Relaxed surfaces of AlLi3Sb2 (Cmce)

Miller indices refer to the conventional cell with roughly a = 12.8 Å, b = 12.9 Å, c = 6.4 Å. A slab's termination, or an adsorbate's site, needn't be the most stable one. Unless it was free, the lattice is the bulk crystal's, which may come from another functional.

A (010) slab (8 Al, 24 Li and 16 Sb atoms), relaxed in r2SCAN+rVV10:
48
Lattice="6.436 0 0 0 12.7944 0 0 0 27.155" pbc="T T F"
Li 4.846 0.001 8.123
Li 4.824 6.398 8.123
Li 1.55 3.109 8.152
Li 1.684 9.506 8.152
Sb 1.881 0.009 8.568
Sb 4.846 3.201 8.596
Sb 1.353 6.407 8.568
Sb 4.824 9.599 8.596
Al 3.267 1.679 10.244
Al 6.416 4.729 10.243
Li 3.174 4.882 10.246
Al 6.403 8.076 10.244
Al 3.254 11.126 10.243
Li 0.06 11.279 10.246
Li 0.059 1.51 10.273
Li 3.175 7.907 10.273
Sb 4.692 -0.001 11.802
Sb 1.623 3.204 11.821
Sb 4.978 6.396 11.802
Sb 1.611 9.601 11.821
Li 6.389 1.575 13.44
Li 3.285 4.829 13.443
Li 3.281 7.972 13.44
Li 6.385 11.226 13.443
Li 3.172 1.574 13.566
Li 0.067 4.828 13.567
Li 0.062 7.971 13.566
Li 3.167 11.225 13.567
Sb 1.475 0.004 15.203
Sb 4.839 3.2 15.188
Sb 1.759 6.401 15.203
Sb 4.831 9.598 15.188
Li 3.276 1.513 16.744
Li 6.394 7.91 16.744
Al 0.047 1.677 16.767
Al 3.194 4.729 16.759
Li 6.394 4.884 16.752
Al 3.187 8.074 16.767
Al 0.04 11.126 16.759
Li 3.276 11.281 16.752
Sb 5.1 0.003 18.44
Sb 1.624 3.204 18.411
Sb 4.57 6.401 18.44
Sb 1.611 9.601 18.411
Li 4.79 3.173 18.847
Li 4.88 9.57 18.847
Li 1.606 6.38 18.888
Li 1.628 12.777 18.888

A (221) slab (12 Al, 36 Li and 24 Sb atoms), relaxed in r2SCAN+rVV10:
72
Lattice="9.1402 0 0 0.1854 15.7859 0 0 0 23.8441" pbc="T T F"
Li 1.282 2.011 7.192
Li 3.617 5.819 7.197
Li 3.749 13.84 7.331
Li 1.363 9.795 7.372
Li 8.233 13.923 7.521
Li 5.897 2.11 7.594
Al 8.144 6.023 7.822
Al 5.963 9.911 7.851
Sb 3.719 11.092 7.886
Sb 5.883 7.289 8.006
Sb 1.471 15.196 8.04
Sb 1.326 7.074 8.103
Sb 3.522 3.263 8.211
Sb 8.232 3.484 8.189
Sb 8.216 11.204 8.209
Sb 5.939 15.3 8.331
Li 1.56 12.554 9.025
Al 3.389 0.658 9.076
Li 8.201 0.735 9.106
Li 5.836 12.617 9.08
Al 1.401 4.56 9.223
Li 3.491 8.572 9.175
Li 5.771 4.628 9.287
Li 8.328 8.616 9.257
Li 3.725 11.165 10.781
Al 8.139 11.248 10.949
Li 1.389 15.06 10.879
Li 3.598 3.249 11.049
Li 1.215 7.267 10.988
Li 5.95 7.34 11.004
Al 6.035 15.131 11.021
Li 8.019 3.369 11.058
Sb 3.565 0.537 11.785
Sb 1.325 12.305 11.819
Sb 8.043 0.666 11.94
Sb 1.283 4.624 11.905
Sb 5.975 12.56 11.887
Sb 3.536 8.516 11.958
Sb 8.186 8.771 12.025
Sb 5.76 4.753 12.059
Li 1.306 1.921 12.786
Li 5.727 2.041 12.795
Al 3.475 5.945 12.823
Li 3.561 13.736 12.84
Al 1.372 9.828 12.895
Li 8.296 13.809 12.856
Li 8.122 6.016 12.965
Li 5.786 9.911 13.063
Li 3.554 0.662 14.557
Al 7.925 0.73 14.621
Li 1.183 12.46 14.587
Li 1.125 4.555 14.738
Li 6.02 12.504 14.67
Al 5.936 4.632 14.768
Li 3.674 8.459 14.764
Li 7.951 8.522 14.819
Sb 3.572 5.776 15.513
Sb 5.804 2.027 15.633
Sb 1.295 9.872 15.635
Sb 1.094 1.806 15.655
Sb 8.185 14.002 15.741
Sb 8.04 5.88 15.804
Sb 3.628 13.787 15.838
Sb 5.792 9.984 15.958
Al 3.548 11.165 15.993
Al 1.367 15.053 16.022
Li 3.428 3.181 16.25
Li 1.278 7.153 16.323
Li 5.762 7.236 16.513
Li 8.148 11.281 16.472
Li 5.894 15.257 16.647
Li 8.044 3.279 16.652

A (110) slab (8 Al, 24 Li and 16 Sb atoms), relaxed in r2SCAN+rVV10:
48
Lattice="6.436 0 0 0 9.1402 0 0 0 30.4097" pbc="T T F"
Li 0.031 3.521 7.005
Sb 4.588 5.595 7.008
Sb 4.873 1.16 7.182
Li 6.098 7.827 7.374
Li 3.223 7.968 7.386
Al 3.614 3.386 7.772
Li 6.27 5.602 9.326
Al 6.416 1.167 9.4
Sb 1.58 3.368 9.436
Li 3.183 5.803 9.505
Sb 1.394 8.008 9.519
Li 3.227 1.017 9.556
Sb 5.038 1.103 11.729
Li 3.318 3.366 11.737
Li 3.216 8.078 11.705
Sb 4.825 5.776 11.826
Al 6.434 7.944 11.841
Li 0.084 3.491 11.881
Li 3.306 1.175 13.972
Al 3.222 5.855 13.997
Sb 1.609 8.029 14.012
Li 0.09 1.299 14.106
Sb 1.82 3.557 14.106
Li 6.434 5.72 14.136
Li 0.002 3.606 16.273
Sb 4.616 5.769 16.303
Li 6.346 8.027 16.304
Sb 4.827 1.296 16.397
Al 3.214 3.47 16.413
Li 3.13 8.151 16.438
Li 6.352 5.835 18.529
Al 0.002 1.382 18.569
Sb 1.611 3.549 18.584
Li 3.22 1.248 18.705
Li 3.118 5.96 18.673
Sb 1.398 8.223 18.681
Sb 5.042 1.318 20.891
Li 3.253 3.522 20.904
Li 3.209 8.308 20.854
Sb 4.856 5.957 20.974
Al 0.02 8.159 21.01
Li 0.166 3.724 21.084
Al 2.822 5.94 22.637
Li 3.213 1.358 23.024
Li 0.338 1.499 23.036
Sb 1.563 8.166 23.228
Sb 1.848 3.731 23.401
Li 6.405 5.804 23.405

A (111) slab (16 Al, 48 Li and 32 Sb atoms), relaxed in r2SCAN+rVV10:
96
Lattice="14.322 0 0 -2.8922 14.2665 0 0 0 23.6735" pbc="T T F"
Li 6.983 1.618 6.294
Li -1.624 8.752 6.294
Li 11.348 0.999 7.11
Sb 9.236 2.726 7.128
Li 2.741 8.132 7.11
Sb 0.629 9.859 7.128
Sb 12.074 6.337 7.338
Sb 3.467 13.47 7.338
Li -0.179 4.575 7.471
Li 5.536 11.708 7.471
Li 9.201 5.503 7.756
Li 0.594 12.637 7.756
Al 8.54 0.522 8.485
Sb 13.571 2.036 8.523
Li 11.408 3.812 8.467
Li 4.076 4.015 8.461
Sb 2.026 5.837 8.461
Al -0.067 7.655 8.485
Sb 4.964 9.169 8.523
Li 2.801 10.945 8.467
Li 9.79 11.149 8.461
Sb 7.74 12.971 8.461
Al 1.26 0.565 9.112
Al 6.975 7.698 9.112
Sb 6.287 5.256 9.596
Sb -2.32 12.39 9.596
Sb 3.582 1.531 9.704
Li 8.488 3.31 9.748
Sb 9.297 8.664 9.704
Li -0.119 10.443 9.748
Al 4.063 6.924 9.829
Al 9.778 14.057 9.829
Li 1.358 3.494 9.896
Al 11.372 6.871 9.85
Li 7.073 10.627 9.896
Al 2.765 14.004 9.85
Sb 7.691 0.996 11.048
Sb -0.916 8.129 11.048
Li 1.255 6.364 11.129
Li 6.97 13.497 11.129
Li 12.872 2.847 11.176
Li 5.684 2.907 11.183
Sb 10.644 4.608 11.173
Li 4.265 9.981 11.176
Li 11.399 10.04 11.183
Sb 2.036 11.741 11.173
Li 8.466 6.275 11.256
Li -0.141 13.408 11.256
Li 5.681 5.859 12.336
Li 11.396 12.992 12.336
Sb 12.111 0.393 12.419
Li 2.749 2.094 12.409
Li 9.883 2.153 12.415
Sb 3.504 7.526 12.419
Li 8.464 9.227 12.409
Li 1.276 9.286 12.415
Sb 0.742 4.005 12.544
Li 12.893 5.77 12.463
Sb 6.456 11.138 12.544
Li 4.285 12.903 12.463
Li 7.074 1.507 13.695
Al 2.775 5.263 13.741
Li -1.533 8.64 13.695
Al 8.49 12.396 13.741
Li -0.056 1.691 13.844
Al 10.085 5.21 13.763
Li 5.659 8.824 13.844
Al 1.478 12.343 13.763
Sb 4.851 3.47 13.887
Sb 10.565 10.603 13.887
Sb 7.86 6.878 13.996
Sb -0.747 14.011 13.996
Al 7.173 4.436 14.48
Al -1.434 11.569 14.48
Li 4.357 0.985 15.13
Li 11.347 1.189 15.124
Sb 9.184 2.965 15.068
Al -0.107 4.479 15.107
Sb 12.122 6.296 15.131
Li 10.072 8.119 15.13
Li 2.739 8.322 15.124
Sb 0.577 10.098 15.068
Al 5.608 11.612 15.107
Sb 3.515 13.43 15.131
Li 4.946 6.63 15.836
Li 10.661 13.764 15.836
Li 8.612 0.425 16.12
Li 0.005 7.559 16.12
Sb 2.073 5.797 16.254
Sb 7.788 12.931 16.254
Sb 13.519 2.275 16.463
Li 11.407 4.002 16.481
Sb 4.911 9.408 16.463
Li 2.8 11.135 16.481
Li 1.45 3.382 17.298
Li 7.165 10.516 17.298
